Relaxed structures from a DFT study of CO2 adsorbed on hydroxylated monoclinic HfO2(-111), with 2.3 terminal OH, 2.3 bridging OH and 2.3 H2O per nm²

They can include metastable forms and reference structures, such as a clean host or a free molecule. Learned potentials proposed many of the starting structures, and made any amorphous part.

A slab (CH24Hf36O86), relaxed in r2SCAN+rVV10 with the first 54 atoms held:
147
Lattice="11.8704 0 0 -4.9449 11.0328 0 0 0 28" pbc="T T F"
H 5.781 0.335 5.001
H 0.175 4.016 5.002
H 6.436 7.677 5
H 2.74 1.61 5.149
H 3.403 8.965 5.148
O 3.085 2.509 5.249
H 2.27 3.106 5.204
H 9.008 5.277 5.155
O -2.521 6.178 5.25
H 8.532 6.772 5.204
O 3.746 9.864 5.249
H 2.93 10.46 5.204
O 6.57 0.337 5.549
O 0.965 4.016 5.55
O 7.226 7.679 5.548
H 7.351 2.435 5.778
H 1.745 6.111 5.779
H -3.86 9.795 5.774
O 7.866 3.129 6.224
O 2.26 6.805 6.224
O -3.345 10.486 6.223
O 10.631 0.476 6.784
O 5.026 4.154 6.785
O -0.58 7.831 6.784
O 4.208 0.469 6.934
O -1.397 4.146 6.936
O 4.867 7.824 6.936
Hf 9.511 2.274 7.338
Hf 3.906 5.952 7.338
Hf -1.699 9.63 7.337
Hf 3.778 2.548 7.42
Hf -1.828 6.225 7.42
Hf 4.438 9.903 7.42
O 8.237 0.675 7.487
O 2.632 4.353 7.487
O -2.974 8.031 7.483
Hf 6.253 0.118 7.598
O 1.75 1.951 7.561
Hf 0.649 3.796 7.598
O 8.016 5.628 7.565
Hf 6.913 7.473 7.598
O 2.41 9.307 7.561
Hf 0.501 0.396 7.899
Hf 6.766 4.074 7.9
Hf 1.161 7.751 7.899
O 5.815 2.093 8.199
O 0.21 5.771 8.199
O 6.476 9.449 8.198
O -0.583 2.231 8.48
O 5.682 5.909 8.48
O 0.077 9.586 8.479
O 8.479 3.11 8.806
O 2.873 6.789 8.806
O -2.731 10.466 8.805
O 3.732 2.837 9.466
O -1.873 6.516 9.455
O 4.391 10.173 9.456
O 6.618 0.144 9.839
O 1.019 3.839 9.847
O 7.261 7.511 9.842
O 0.212 0.3 10.02
O 6.466 3.972 10.02
O 0.869 7.637 10.021
Hf 5.463 1.986 10.357
Hf -0.147 5.672 10.359
Hf 6.121 9.347 10.359
O 4.212 0.406 10.616
Hf -0.264 2.296 10.612
O -1.4 4.096 10.611
Hf 0.395 9.631 10.614
Hf 5.994 5.964 10.651
O 4.871 7.764 10.687
O 9.642 1.69 10.789
Hf 8.503 3.493 10.802
O 4.03 5.347 10.785
Hf 2.908 7.135 10.825
O -1.569 9.038 10.785
Hf -2.698 10.842 10.807
Hf 8.396 0.108 11.023
Hf -2.824 7.46 11.026
Hf 2.799 3.768 11.059
O 1.778 1.812 11.423
O 8.023 5.491 11.399
O 2.444 9.121 11.418
O 7.231 1.946 11.551
O 1.62 5.609 11.595
O -3.979 9.295 11.555
O 4.529 2.912 11.946
O -1.094 6.631 11.922
O 5.198 10.331 11.917
O -0.258 2.631 12.622
O 0.391 9.938 12.624
O 5.931 6.172 12.69
O 8.813 3.531 12.926
O -2.39 10.857 12.926
O 3.235 7.12 13.043
O 8.026 0.013 13.127
O 2.516 3.718 13.239
O -3.183 7.353 13.168
Hf 1.46 1.7 13.539
Hf 7.711 5.352 13.528
Hf 2.13 9.045 13.526
O 5.614 1.337 13.838
Hf 7.603 1.941 13.788
O -0.038 5.098 13.798
Hf 1.885 5.633 13.831
O 6.276 8.802 13.814
Hf -3.609 9.322 13.794
O 0.248 0.149 13.923
O 0.873 7.485 13.899
Hf 5.14 10.652 13.942
Hf 4.522 3.073 14.005
O 6.51 3.752 13.968
Hf -1.181 6.903 13.958
Hf -1.293 3.496 14.086
Hf -0.626 10.796 14.095
Hf 5.034 7.313 14.152
O 9.638 1.635 14.443
O -1.585 8.953 14.49
O 3.888 9.099 14.541
O 3.208 1.545 14.595
O 9.486 5.288 14.616
O 4.091 5.146 14.834
O 0.397 2.717 15.149
O 6.758 6.379 15.111
O 1.058 10.005 15.179
H 0.882 3.442 15.592
H 1.572 10.736 15.584
H 7.241 6.979 15.696
O 7.326 1.468 15.802
O 1.508 5.257 15.845
O -3.955 9.09 15.834
C 4.189 5.66 16.115
O -0.54 6.868 16.148
O 4.283 6.939 16.101
O 5.682 10.364 16.144
O 5.058 2.725 16.151
H 0.233 6.223 16.199
H 6.594 9.922 16.177
H 8.136 1.463 16.32
H 5.974 2.359 16.263
H -0.146 7.739 16.296
H -3.187 9.12 16.41
H 5.075 9.722 16.534
H 2.136 5.141 16.568
H 4.857 3.486 16.743
O 4.131 4.942 17.104

A slab (CH24Hf36O86), relaxed in r2SCAN+rVV10 with the first 54 atoms held:
147
Lattice="11.8704 0 0 -4.9449 11.0328 0 0 0 28" pbc="T T F"
H 5.781 0.335 5.001
H 0.175 4.016 5.002
H 6.436 7.677 5
H 2.74 1.61 5.149
H 3.403 8.965 5.148
O 3.085 2.509 5.249
H 2.27 3.106 5.204
H 9.008 5.277 5.155
O -2.521 6.178 5.25
H 8.532 6.772 5.204
O 3.746 9.864 5.249
H 2.93 10.46 5.204
O 6.57 0.337 5.549
O 0.965 4.016 5.55
O 7.226 7.679 5.548
H 7.351 2.435 5.778
H 1.745 6.111 5.779
H -3.86 9.795 5.774
O 7.866 3.129 6.224
O 2.26 6.805 6.224
O -3.345 10.486 6.223
O 10.631 0.476 6.784
O 5.026 4.154 6.785
O -0.58 7.831 6.784
O 4.208 0.469 6.934
O -1.397 4.146 6.936
O 4.867 7.824 6.936
Hf 9.511 2.274 7.338
Hf 3.906 5.952 7.338
Hf -1.699 9.63 7.337
Hf 3.778 2.548 7.42
Hf -1.828 6.225 7.42
Hf 4.438 9.903 7.42
O 8.237 0.675 7.487
O 2.632 4.353 7.487
O -2.974 8.031 7.483
Hf 6.253 0.118 7.598
O 1.75 1.951 7.561
Hf 0.649 3.796 7.598
O 8.016 5.628 7.565
Hf 6.913 7.473 7.598
O 2.41 9.307 7.561
Hf 0.501 0.396 7.899
Hf 6.766 4.074 7.9
Hf 1.161 7.751 7.899
O 5.815 2.093 8.199
O 0.21 5.771 8.199
O 6.476 9.449 8.198
O -0.583 2.231 8.48
O 5.682 5.909 8.48
O 0.077 9.586 8.479
O 8.479 3.11 8.806
O 2.873 6.789 8.806
O -2.731 10.466 8.805
O 3.734 2.842 9.465
O -1.872 6.519 9.456
O 4.392 10.177 9.453
O 6.619 0.143 9.839
O 1.019 3.843 9.846
O 7.263 7.509 9.841
O 0.211 0.3 10.019
O 6.467 3.975 10.022
O 0.869 7.638 10.022
Hf 5.462 1.987 10.357
Hf -0.147 5.673 10.36
Hf 6.122 9.347 10.354
O 4.213 0.405 10.611
Hf -0.265 2.297 10.609
O -1.403 4.097 10.603
Hf 0.396 9.631 10.615
Hf 5.994 5.968 10.656
O 4.87 7.764 10.675
O 9.643 1.69 10.798
Hf 8.501 3.494 10.801
O 4.033 5.349 10.793
Hf 2.909 7.137 10.827
O -1.568 9.036 10.787
Hf -2.698 10.839 10.806
Hf 8.395 0.107 11.02
Hf -2.824 7.46 11.028
Hf 2.798 3.772 11.056
O 1.781 1.812 11.41
O 8.021 5.492 11.404
O 2.446 9.121 11.42
O 7.23 1.947 11.55
O 1.621 5.611 11.598
O -3.98 9.291 11.555
O 4.525 2.91 11.945
O -1.096 6.627 11.927
O 5.191 10.315 11.91
O -0.245 2.66 12.614
O 0.398 9.938 12.625
O 5.939 6.205 12.698
O 8.812 3.533 12.927
O -2.371 10.858 12.919
O 8.031 0.019 13.127
O 3.241 7.124 13.05
O 2.511 3.715 13.234
O -3.185 7.361 13.174
Hf 1.47 1.703 13.515
Hf 7.708 5.359 13.531
Hf 2.135 9.044 13.531
O 0.248 0.162 13.821
O 5.616 1.338 13.834
Hf 7.602 1.945 13.789
O -0.034 5.098 13.811
Hf 1.892 5.632 13.836
Hf -3.603 9.332 13.795
O 0.878 7.483 13.9
O 6.28 8.825 13.875
Hf 5.131 10.65 13.929
Hf 4.519 3.071 14.004
O 6.507 3.755 13.96
Hf -1.178 6.907 13.961
Hf -1.296 3.505 14.073
Hf -0.619 10.796 14.097
Hf 5.032 7.327 14.18
O 9.643 1.643 14.452
O -1.578 8.952 14.488
O 3.896 9.107 14.542
O 3.205 1.543 14.596
O 9.483 5.293 14.615
O 4.079 5.129 14.828
O 6.751 6.374 15.122
O 0.371 2.675 15.167
O 1.062 10.002 15.178
H 0.862 3.399 15.605
H 1.581 10.725 15.592
O 7.319 1.467 15.798
O 1.499 5.238 15.847
H 7.224 6.926 15.758
O -3.929 9.201 15.838
O 5.057 2.714 16.146
C 4.17 5.64 16.111
O -0.536 6.862 16.149
O 4.254 6.916 16.103
O 5.803 10.67 16.111
H 11.094 0.532 16.234
H 0.233 6.211 16.197
H 6.615 10.072 16.177
H 8.119 1.427 16.329
H 5.973 2.348 16.261
H -0.137 7.729 16.308
H -3.159 9.198 16.412
H 2.124 5.132 16.575
H 4.85 3.472 16.741
O 4.115 4.916 17.098

A slab (CH24Hf36O86), relaxed in r2SCAN+rVV10 with the first 54 atoms held:
147
Lattice="11.8704 0 0 -4.9449 11.0328 0 0 0 28" pbc="T T F"
H 5.781 0.335 5.001
H 0.175 4.016 5.002
H 6.436 7.677 5
H 2.74 1.61 5.149
H 3.403 8.965 5.148
O 3.085 2.509 5.249
H 2.27 3.106 5.204
H 9.008 5.277 5.155
O -2.521 6.178 5.25
H 8.532 6.772 5.204
O 3.746 9.864 5.249
H 2.93 10.46 5.204
O 6.57 0.337 5.549
O 0.965 4.016 5.55
O 7.226 7.679 5.548
H 7.351 2.435 5.778
H 1.745 6.111 5.779
H -3.86 9.795 5.774
O 7.866 3.129 6.224
O 2.26 6.805 6.224
O -3.345 10.486 6.223
O 10.631 0.476 6.784
O 5.026 4.154 6.785
O -0.58 7.831 6.784
O 4.208 0.469 6.934
O -1.397 4.146 6.936
O 4.867 7.824 6.936
Hf 9.511 2.274 7.338
Hf 3.906 5.952 7.338
Hf -1.699 9.63 7.337
Hf 3.778 2.548 7.42
Hf -1.828 6.225 7.42
Hf 4.438 9.903 7.42
O 8.237 0.675 7.487
O 2.632 4.353 7.487
O -2.974 8.031 7.483
Hf 6.253 0.118 7.598
O 1.75 1.951 7.561
Hf 0.649 3.796 7.598
O 8.016 5.628 7.565
Hf 6.913 7.473 7.598
O 2.41 9.307 7.561
Hf 0.501 0.396 7.899
Hf 6.766 4.074 7.9
Hf 1.161 7.751 7.899
O 5.815 2.093 8.199
O 0.21 5.771 8.199
O 6.476 9.449 8.198
O -0.583 2.231 8.48
O 5.682 5.909 8.48
O 0.077 9.586 8.479
O 8.479 3.11 8.806
O 2.873 6.789 8.806
O -2.731 10.466 8.805
O 3.752 2.868 9.455
O -1.868 6.529 9.455
O 4.407 10.226 9.456
O 6.628 0.172 9.845
O 1.016 3.842 9.839
O 7.277 7.522 9.829
O 0.201 0.292 10.026
O 6.467 3.971 10.019
O 0.863 7.648 10.021
Hf 5.465 1.999 10.36
Hf -0.142 5.672 10.354
Hf 6.124 9.349 10.354
O 4.205 0.41 10.558
Hf -0.256 2.294 10.642
O -1.398 4.09 10.596
Hf 5.987 5.978 10.6
O 4.854 7.766 10.559
Hf 0.398 9.657 10.617
Hf 8.522 3.497 10.812
O 4.045 5.358 10.845
Hf 2.901 7.165 10.81
O -1.552 9.037 10.829
Hf -2.697 10.842 10.804
O 9.659 1.69 10.863
Hf 8.398 0.102 11.042
Hf 2.785 3.771 11.038
Hf -2.82 7.465 11.03
O 1.794 1.805 11.364
O 8.008 5.497 11.371
O 2.43 9.162 11.381
O 7.258 1.963 11.575
O 1.62 5.617 11.574
O -3.972 9.288 11.562
O 4.481 2.861 11.944
O -1.106 6.583 11.93
O 5.139 10.207 11.94
O -0.189 2.667 12.647
O 6.019 6.417 12.624
O 0.442 10.078 12.623
O 3.237 7.24 12.945
O -2.332 10.907 12.929
O 8.892 3.678 13.02
O 8.02 0.001 13.191
O 2.424 3.688 13.189
O -3.155 7.359 13.185
Hf 1.511 1.684 13.497
Hf 7.66 5.426 13.468
Hf 2.165 9.081 13.502
O 6.46 3.836 13.634
O 0.22 0.13 13.66
O 0.879 7.523 13.734
Hf 7.625 2.009 13.787
Hf 1.98 5.654 13.791
Hf -3.594 9.361 13.804
Hf -1.086 6.996 13.94
O 5.672 1.43 14.037
Hf 4.474 3.247 13.973
O -0.061 5.123 13.994
O 6.323 8.764 14.046
Hf 5.153 10.587 13.964
Hf 4.985 7.208 14.138
Hf -0.586 10.888 14.114
Hf -1.229 3.455 14.186
O 9.663 1.574 14.344
O 4.011 5.312 14.437
O -1.528 8.975 14.432
O 3.254 1.637 14.619
O 3.884 8.983 14.641
O 9.332 5.49 14.852
O 0.442 2.507 15.171
O 6.568 6.202 15.178
O 1.036 9.937 15.204
H 1.571 10.531 15.746
O 7.461 2.241 15.822
H 0.892 3.045 15.833
O 1.718 5.667 15.842
O -3.681 9.825 15.806
H 7.14 6.314 15.96
H 6.12 2.939 16.14
O 5.224 3.431 16.083
O -0.457 6.969 16.111
O 5.845 10.768 16.102
H 10.931 0.683 16.238
O 10.001 3.89 16.235
H 5.458 4.369 16.154
C 9.28 4.945 16.159
H 0.408 6.428 16.171
H 6.777 10.359 16.155
H -0.208 7.881 16.311
H 8.241 2.395 16.365
H 2.488 5.635 16.413
H -3.057 9.454 16.433
O 8.561 5.471 16.978

A slab (CH24Hf36O86), relaxed in r2SCAN+rVV10 with the first 54 atoms held:
147
Lattice="11.8704 0 0 -4.9449 11.0328 0 0 0 28" pbc="T T F"
H 5.781 0.335 5.001
H 0.175 4.016 5.002
H 6.436 7.677 5
H 2.74 1.61 5.149
H 3.403 8.965 5.148
O 3.085 2.509 5.249
H 2.27 3.106 5.204
H 9.008 5.277 5.155
O -2.521 6.178 5.25
H 8.532 6.772 5.204
O 3.746 9.864 5.249
H 2.93 10.46 5.204
O 6.57 0.337 5.549
O 0.965 4.016 5.55
O 7.226 7.679 5.548
H 7.351 2.435 5.778
H 1.745 6.111 5.779
H -3.86 9.795 5.774
O 7.866 3.129 6.224
O 2.26 6.805 6.224
O -3.345 10.486 6.223
O 10.631 0.476 6.784
O 5.026 4.154 6.785
O -0.58 7.831 6.784
O 4.208 0.469 6.934
O -1.397 4.146 6.936
O 4.867 7.824 6.936
Hf 9.511 2.274 7.338
Hf 3.906 5.952 7.338
Hf -1.699 9.63 7.337
Hf 3.778 2.548 7.42
Hf -1.828 6.225 7.42
Hf 4.438 9.903 7.42
O 8.237 0.675 7.487
O 2.632 4.353 7.487
O -2.974 8.031 7.483
Hf 6.253 0.118 7.598
O 1.75 1.951 7.561
Hf 0.649 3.796 7.598
O 8.016 5.628 7.565
Hf 6.913 7.473 7.598
O 2.41 9.307 7.561
Hf 0.501 0.396 7.899
Hf 6.766 4.074 7.9
Hf 1.161 7.751 7.899
O 5.815 2.093 8.199
O 0.21 5.771 8.199
O 6.476 9.449 8.198
O -0.583 2.231 8.48
O 5.682 5.909 8.48
O 0.077 9.586 8.479
O 8.479 3.11 8.806
O 2.873 6.789 8.806
O -2.731 10.466 8.805
O 3.74 2.85 9.46
O -1.865 6.527 9.458
O 4.399 10.207 9.459
O 6.62 0.162 9.839
O 1.014 3.84 9.841
O 7.279 7.518 9.836
O 0.204 0.295 10.022
O 6.47 3.969 10.022
O 0.865 7.648 10.022
Hf 5.463 1.994 10.36
Hf -0.142 5.671 10.358
Hf 6.122 9.351 10.358
O 4.207 0.413 10.599
Hf -0.266 2.296 10.632
O -1.399 4.091 10.601
Hf 5.999 5.971 10.613
O 4.863 7.769 10.596
Hf 0.396 9.649 10.617
O 9.648 1.683 10.822
Hf 8.514 3.484 10.812
O 4.042 5.36 10.818
Hf 2.904 7.163 10.809
O -1.561 9.04 10.814
Hf -2.701 10.842 10.808
Hf 8.393 0.1 11.041
Hf 2.788 3.778 11.04
Hf -2.818 7.462 11.033
O 1.771 1.807 11.393
O 8.036 5.483 11.388
O 2.431 9.159 11.396
O 7.236 1.94 11.574
O 1.625 5.615 11.577
O -3.978 9.297 11.565
O 4.511 2.912 11.944
O -1.09 6.6 11.938
O 5.168 10.272 11.94
O -0.248 2.656 12.65
O 6.019 6.338 12.623
O 0.419 10.01 12.631
O 3.229 7.222 12.942
O -2.364 10.894 12.939
O 8.852 3.552 12.957
O 2.438 3.68 13.19
O -3.172 7.369 13.172
O 3.087 11.03 13.192
Hf 1.488 1.698 13.518
Hf 7.74 5.387 13.503
Hf 2.146 9.056 13.523
O 0.24 0.134 13.838
Hf 7.61 1.975 13.8
O 6.499 3.825 13.825
Hf 1.992 5.644 13.804
Hf -3.612 9.325 13.802
O 5.627 1.417 13.944
O 0.002 5.09 13.942
O 0.896 7.498 13.856
O 6.275 8.766 13.916
Hf 4.478 3.227 13.975
Hf -1.13 6.918 13.962
Hf 5.135 10.58 13.971
Hf 4.993 7.183 14.096
Hf -0.605 10.861 14.101
Hf -1.265 3.499 14.152
O 9.651 1.598 14.456
O 4.034 5.302 14.477
O -1.564 8.977 14.487
O 3.232 1.624 14.632
O 9.468 5.347 14.616
O 3.883 8.979 14.638
O 0.433 2.607 15.181
O 6.645 6.318 15.195
O 1.048 9.998 15.204
H 7.163 7.004 15.649
H 0.929 3.276 15.678
H 1.568 10.679 15.657
O 7.338 1.861 15.863
O 1.681 5.448 15.862
O -3.93 9.09 15.851
H 11.126 0.485 16.243
H 6.006 2.74 16.209
O 5.175 3.309 16.153
H 5.492 4.221 16.227
H 0.397 6.317 16.178
O -0.459 6.869 16.163
H 6.639 10.018 16.197
O 5.829 10.62 16.151
H -0.176 7.779 16.329
H 8.147 1.802 16.379
H 2.472 5.468 16.408
H -3.138 9.091 16.396
O 10.17 3.764 16.662
C 9.514 4.658 17.048
O 8.862 5.483 17.517

A slab (CH24Hf36O86), relaxed in r2SCAN+rVV10 with the first 54 atoms held:
147
Lattice="11.8704 0 0 -4.9449 11.0328 0 0 0 28" pbc="T T F"
H 5.781 0.335 5.001
H 0.175 4.016 5.002
H 6.436 7.677 5
H 2.74 1.61 5.149
H 3.403 8.965 5.148
O 3.085 2.509 5.249
H 2.27 3.106 5.204
H 9.008 5.277 5.155
O -2.521 6.178 5.25
H 8.532 6.772 5.204
O 3.746 9.864 5.249
H 2.93 10.46 5.204
O 6.57 0.337 5.549
O 0.965 4.016 5.55
O 7.226 7.679 5.548
H 7.351 2.435 5.778
H 1.745 6.111 5.779
H -3.86 9.795 5.774
O 7.866 3.129 6.224
O 2.26 6.805 6.224
O -3.345 10.486 6.223
O 10.631 0.476 6.784
O 5.026 4.154 6.785
O -0.58 7.831 6.784
O 4.208 0.469 6.934
O -1.397 4.146 6.936
O 4.867 7.824 6.936
Hf 9.511 2.274 7.338
Hf 3.906 5.952 7.338
Hf -1.699 9.63 7.337
Hf 3.778 2.548 7.42
Hf -1.828 6.225 7.42
Hf 4.438 9.903 7.42
O 8.237 0.675 7.487
O 2.632 4.353 7.487
O -2.974 8.031 7.483
Hf 6.253 0.118 7.598
O 1.75 1.951 7.561
Hf 0.649 3.796 7.598
O 8.016 5.628 7.565
Hf 6.913 7.473 7.598
O 2.41 9.307 7.561
Hf 0.501 0.396 7.899
Hf 6.766 4.074 7.9
Hf 1.161 7.751 7.899
O 5.815 2.093 8.199
O 0.21 5.771 8.199
O 6.476 9.449 8.198
O -0.583 2.231 8.48
O 5.682 5.909 8.48
O 0.077 9.586 8.479
O 8.479 3.11 8.806
O 2.873 6.789 8.806
O -2.731 10.466 8.805
O 3.741 2.856 9.458
O -1.865 6.536 9.461
O 4.404 10.212 9.46
O 6.621 0.161 9.839
O 1.016 3.843 9.837
O 7.282 7.52 9.838
O 0.204 0.292 10.024
O 6.471 3.973 10.023
O 0.865 7.649 10.022
Hf 5.462 1.994 10.36
Hf -0.144 5.674 10.359
Hf 6.124 9.349 10.361
O 4.204 0.414 10.595
Hf -0.263 2.295 10.617
O -1.403 4.093 10.587
Hf 6.001 5.975 10.619
O 4.864 7.767 10.582
Hf 0.396 9.65 10.618
O 9.653 1.681 10.833
Hf 8.51 3.487 10.808
O 4.047 5.363 10.831
Hf 2.906 7.167 10.81
O -1.562 9.041 10.823
Hf -2.702 10.841 10.811
Hf 8.396 0.097 11.041
Hf 2.788 3.781 11.038
Hf -2.819 7.462 11.046
O 1.775 1.808 11.39
O 8.035 5.489 11.394
O 2.432 9.162 11.395
O 7.235 1.937 11.568
O 1.628 5.62 11.574
O -3.978 9.293 11.577
O 4.505 2.912 11.939
O -1.098 6.596 11.944
O 5.159 10.236 11.951
O -0.228 2.692 12.62
O 6.04 6.379 12.632
O 0.425 10.02 12.629
O 8.843 3.558 12.935
O 3.244 7.233 12.942
O -2.364 10.907 12.944
O 8.042 0.008 13.194
O 2.436 3.685 13.19
O -3.171 7.369 13.207
Hf 1.485 1.711 13.514
Hf 7.755 5.384 13.517
Hf 2.152 9.064 13.523
O 0.215 0.165 13.752
Hf 7.601 1.979 13.794
O 6.497 3.822 13.799
Hf 2 5.657 13.8
O 0.903 7.506 13.848
Hf -3.599 9.349 13.817
O 5.617 1.422 13.926
O 0.014 5.103 13.929
Hf 4.473 3.233 13.971
Hf -1.126 6.912 13.973
O 6.308 8.781 14.033
Hf 5.14 10.597 13.983
Hf -1.266 3.517 14.09
Hf 5.003 7.191 14.111
Hf -0.6 10.865 14.1
O 9.644 1.639 14.46
O 4.036 5.311 14.467
O -1.551 8.973 14.471
O 3.224 1.633 14.636
O 9.487 5.311 14.636
O 3.889 8.986 14.637
O 0.377 2.638 15.197
O 6.615 6.238 15.204
O 1.054 10.008 15.2
H 0.898 3.321 15.652
H 1.57 10.697 15.651
O 7.295 1.786 15.848
H 7.152 6.746 15.826
O 1.682 5.433 15.854
O -3.813 9.509 15.881
O 5.188 3.314 16.135
O 5.833 10.754 16.133
H 11.02 0.656 16.202
H 5.995 2.71 16.19
H 5.546 4.213 16.193
H 0.391 6.327 16.189
O -0.43 6.923 16.159
H 6.721 10.252 16.179
H -0.092 7.823 16.279
H 8.086 1.786 16.393
H 2.471 5.436 16.403
H -3.027 9.716 16.391
O 8.516 6.72 17.498
C -2.686 7.624 17.788
O -2.03 8.527 18.108

A slab (H24Hf36O84), relaxed in r2SCAN+rVV10 with the first 54 atoms held:
144
Lattice="11.8704 0 0 -4.9449 11.0328 0 0 0 28" pbc="T T F"
H 5.781 0.335 5.001
H 0.175 4.016 5.002
H 6.436 7.677 5
H 2.74 1.61 5.149
H 3.403 8.965 5.148
O 3.085 2.509 5.249
H 2.27 3.106 5.204
H 9.008 5.277 5.155
O -2.521 6.178 5.25
H 8.532 6.772 5.204
O 3.746 9.864 5.249
H 2.93 10.46 5.204
O 6.57 0.337 5.549
O 0.965 4.016 5.55
O 7.226 7.679 5.548
H 7.351 2.435 5.778
H 1.745 6.111 5.779
H -3.86 9.795 5.774
O 7.866 3.129 6.224
O 2.26 6.805 6.224
O -3.345 10.486 6.223
O 10.631 0.476 6.784
O 5.026 4.154 6.785
O -0.58 7.831 6.784
O 4.208 0.469 6.934
O -1.397 4.146 6.936
O 4.867 7.824 6.936
Hf 9.511 2.274 7.338
Hf 3.906 5.952 7.338
Hf -1.699 9.63 7.337
Hf 3.778 2.548 7.42
Hf -1.828 6.225 7.42
Hf 4.438 9.903 7.42
O 8.237 0.675 7.487
O 2.632 4.353 7.487
O -2.974 8.031 7.483
Hf 6.253 0.118 7.598
O 1.75 1.951 7.561
Hf 0.649 3.796 7.598
O 8.016 5.628 7.565
Hf 6.913 7.473 7.598
O 2.41 9.307 7.561
Hf 0.501 0.396 7.899
Hf 6.766 4.074 7.9
Hf 1.161 7.751 7.899
O 5.815 2.093 8.199
O 0.21 5.771 8.199
O 6.476 9.449 8.198
O -0.583 2.231 8.48
O 5.682 5.909 8.48
O 0.077 9.586 8.479
O 8.479 3.11 8.806
O 2.873 6.789 8.806
O -2.731 10.466 8.805
O 3.737 2.844 9.461
O -1.867 6.526 9.46
O 4.398 10.2 9.463
O 6.618 0.161 9.84
O 1.014 3.838 9.84
O 7.278 7.518 9.839
O 0.206 0.292 10.022
O 6.47 3.968 10.022
O 0.865 7.648 10.021
Hf 5.462 1.993 10.361
Hf -0.144 5.672 10.361
Hf 6.121 9.35 10.364
O 4.206 0.414 10.612
Hf -0.263 2.291 10.62
O -1.397 4.091 10.61
Hf 6.002 5.967 10.615
O 4.867 7.769 10.614
Hf 0.396 9.647 10.619
O 9.646 1.683 10.809
Hf 8.511 3.484 10.81
O 4.04 5.36 10.811
Hf 2.904 7.163 10.809
O -1.565 9.04 10.813
Hf -2.702 10.842 10.812
Hf 8.394 0.101 11.043
Hf 2.788 3.776 11.042
Hf -2.817 7.457 11.039
O 1.769 1.804 11.406
O 8.039 5.482 11.393
O 2.43 9.16 11.399
O 7.233 1.935 11.574
O 1.628 5.617 11.573
O -3.978 9.295 11.575
O 4.516 2.928 11.942
O -1.09 6.609 11.939
O 5.179 10.292 11.947
O -0.256 2.626 12.635
O 6.016 6.299 12.627
O 0.409 9.994 12.633
O 8.832 3.546 12.941
O 3.226 7.224 12.943
O -2.393 10.895 12.949
O 2.431 3.676 13.189
O -3.173 7.349 13.188
O 3.09 11.024 13.193
Hf 1.472 1.702 13.544
Hf 7.749 5.372 13.524
Hf 2.14 9.057 13.529
Hf 7.596 1.965 13.799
Hf 1.988 5.645 13.8
Hf -3.621 9.315 13.803
O 0.234 0.132 13.94
O 5.608 1.41 13.908
O 6.504 3.814 13.871
O 0 5.097 13.892
O 0.895 7.499 13.871
O 6.263 8.755 13.866
Hf 4.471 3.223 13.976
Hf -1.137 6.901 13.975
Hf 5.143 10.594 13.984
Hf -1.268 3.498 14.106
Hf 4.995 7.172 14.082
Hf -0.618 10.855 14.096
O 9.632 1.62 14.462
O 4.031 5.297 14.478
O -1.58 8.978 14.486
O 3.224 1.626 14.635
O 9.488 5.3 14.639
O 3.875 8.976 14.662
O 0.409 2.698 15.178
O 6.648 6.336 15.196
O 1.042 10.017 15.202
H 0.917 3.404 15.617
H 7.171 7.044 15.616
H 1.551 10.735 15.621
O 7.278 1.696 15.849
O 1.659 5.389 15.846
O -3.962 8.994 15.846
H 5.969 2.638 16.2
O 5.164 3.244 16.159
H 0.354 6.32 16.202
O -0.454 6.923 16.159
H 6.611 9.87 16.196
O 5.722 10.358 16.185
H 5.525 4.138 16.255
H -0.102 7.818 16.259
H 8.079 1.714 16.382
H 2.451 5.37 16.391
H -3.176 9.017 16.398
H 5.086 9.749 16.576
